Relaxed surfaces of WSO6 (P21/c)

Miller indices refer to the conventional cell with roughly a = 6.8 Å, b = 7.2 Å, c = 9.5 Å, beta = 110.1°. A slab's termination, or an adsorbate's site, needn't be the most stable one. Unless it was free, the lattice is the bulk crystal's, which may come from another functional.

A (100) slab (48 O, 8 S and 8 W atoms), relaxed in r2SCAN+rVV10:
64
Lattice="7.0897 0 0 0 9.4197 0 0 0 27.3213" pbc="T T F"
O 4.654 1.401 7.392
O 5.98 6.111 7.392
S 4.526 1.864 8.716
S 6.108 6.573 8.716
O 0.782 3.323 8.818
O 2.763 8.033 8.818
O 4.451 3.297 8.93
O 6.184 8.007 8.93
O 3.27 1.265 9.403
O 0.275 5.975 9.403
O 5.669 1.353 9.611
O 4.966 6.063 9.611
O 0.902 0.147 10.178
W 0.864 4.288 10.192
O 2.643 4.857 10.178
W 2.681 8.998 10.192
O 6.188 4.101 10.853
W 4.408 4.659 10.856
O 4.446 8.811 10.853
W 6.226 9.369 10.856
O 1.416 2.904 11.468
O 2.129 7.614 11.468
O 3.817 2.955 11.617
O 6.818 7.665 11.617
O 2.625 0.943 12.133
O 0.92 5.653 12.133
O 6.333 0.881 12.25
O 4.301 5.591 12.25
S 2.573 2.38 12.328
S 0.971 7.09 12.328
O 2.481 2.853 13.657
O 6.026 3.533 13.664
O 1.064 7.563 13.657
O 4.609 8.243 13.664
S 6.118 4.006 14.993
S 4.516 8.716 14.993
O 0.756 0.795 15.072
O 2.789 5.505 15.072
O 4.465 0.733 15.189
O 6.17 5.443 15.189
O 0.272 3.431 15.704
O 3.273 8.141 15.704
O 4.96 3.482 15.853
O 5.674 8.192 15.853
W 0.864 1.727 16.466
O 2.643 2.285 16.468
W 2.681 6.437 16.466
O 0.901 6.995 16.468
O 6.188 1.529 17.144
W 4.409 2.098 17.129
O 4.447 6.239 17.144
W 6.226 6.808 17.129
O 1.421 0.323 17.71
O 2.124 5.033 17.71
O 3.82 0.411 17.918
O 6.814 5.121 17.918
O 0.906 3.089 18.391
O 2.639 7.799 18.391
O 4.327 3.063 18.503
O 6.308 7.773 18.503
S 0.981 4.523 18.605
S 2.564 9.233 18.605
O 2.436 0.275 19.93
O 1.109 4.985 19.93

A (100) slab (72 O, 12 S and 12 W atoms), relaxed in r2SCAN+rVV10 with the first 36 atoms held:
96
Lattice="7.0897 0 0 0 9.4197 0 0 0 33.6294" pbc="T T F"
O 2.49 2.848 13.643
O 1.055 7.558 13.643
O 6.035 3.539 13.678
O 4.6 8.248 13.678
S 6.126 3.982 15.009
S 4.509 8.691 15.009
O 0.822 0.768 15.127
O 2.723 5.477 15.127
O 4.454 0.698 15.225
O 6.18 5.408 15.225
O 0.276 3.398 15.698
O 3.269 8.108 15.698
O 4.973 3.448 15.85
O 5.662 8.158 15.85
W 0.893 1.728 16.488
O 2.661 2.283 16.502
W 2.652 6.438 16.488
O 0.884 6.993 16.502
O 6.206 1.522 17.127
W 4.438 2.078 17.141
O 4.429 6.232 17.127
W 6.197 6.787 17.141
O 1.428 0.357 17.78
O 2.117 5.067 17.78
O 3.82 0.407 17.931
O 6.814 5.117 17.931
O 0.909 3.107 18.405
O 2.635 7.817 18.405
O 4.367 3.038 18.502
O 6.267 7.747 18.502
S 0.964 4.534 18.62
S 2.581 9.243 18.62
O 2.49 0.267 19.951
O 6.035 0.958 19.986
O 1.055 4.976 19.951
O 4.6 5.667 19.986
O 4.658 1.388 7.389
O 5.976 6.098 7.389
S 4.527 1.853 8.712
S 6.107 6.563 8.712
O 0.778 3.314 8.812
O 2.767 8.024 8.812
O 4.45 3.287 8.922
O 6.184 7.997 8.922
O 3.27 1.255 9.398
O 0.275 5.965 9.398
O 5.669 1.345 9.61
O 4.965 6.055 9.61
O 0.903 0.136 10.172
W 0.863 4.277 10.187
O 2.642 4.846 10.172
W 2.682 8.987 10.187
O 6.188 4.092 10.851
W 4.408 4.648 10.851
O 4.447 8.801 10.851
W 6.227 9.358 10.851
O 1.416 2.89 11.459
O 2.128 7.599 11.459
O 3.819 2.939 11.602
O 6.815 7.648 11.602
O 2.626 0.931 12.127
O 0.919 5.64 12.127
O 6.339 0.865 12.249
O 4.295 5.574 12.249
S 2.576 2.368 12.317
S 0.969 7.078 12.317
S 6.121 1.437 21.313
S 4.513 6.147 21.313
O 2.794 2.941 21.38
O 0.751 7.651 21.38
O 6.17 2.875 21.503
O 4.464 7.585 21.503
O 0.274 0.867 22.028
O 3.27 5.576 22.028
O 4.961 0.916 22.17
O 5.673 5.626 22.17
W 2.682 3.867 22.778
O 0.902 4.424 22.779
W 0.863 8.577 22.778
O 2.643 9.133 22.779
W 6.227 4.238 23.442
W 4.408 8.948 23.442
O 4.448 3.67 23.457
O 6.187 8.379 23.457
O 2.124 2.46 24.019
O 1.42 7.17 24.019
O 6.815 2.55 24.232
O 3.82 7.26 24.232
O 0.906 0.518 24.707
O 2.639 5.228 24.707
O 4.323 0.491 24.818
O 6.312 5.201 24.818
S 0.982 1.952 24.918
S 2.563 6.662 24.918
O 1.114 2.418 26.241
O 2.431 7.127 26.241
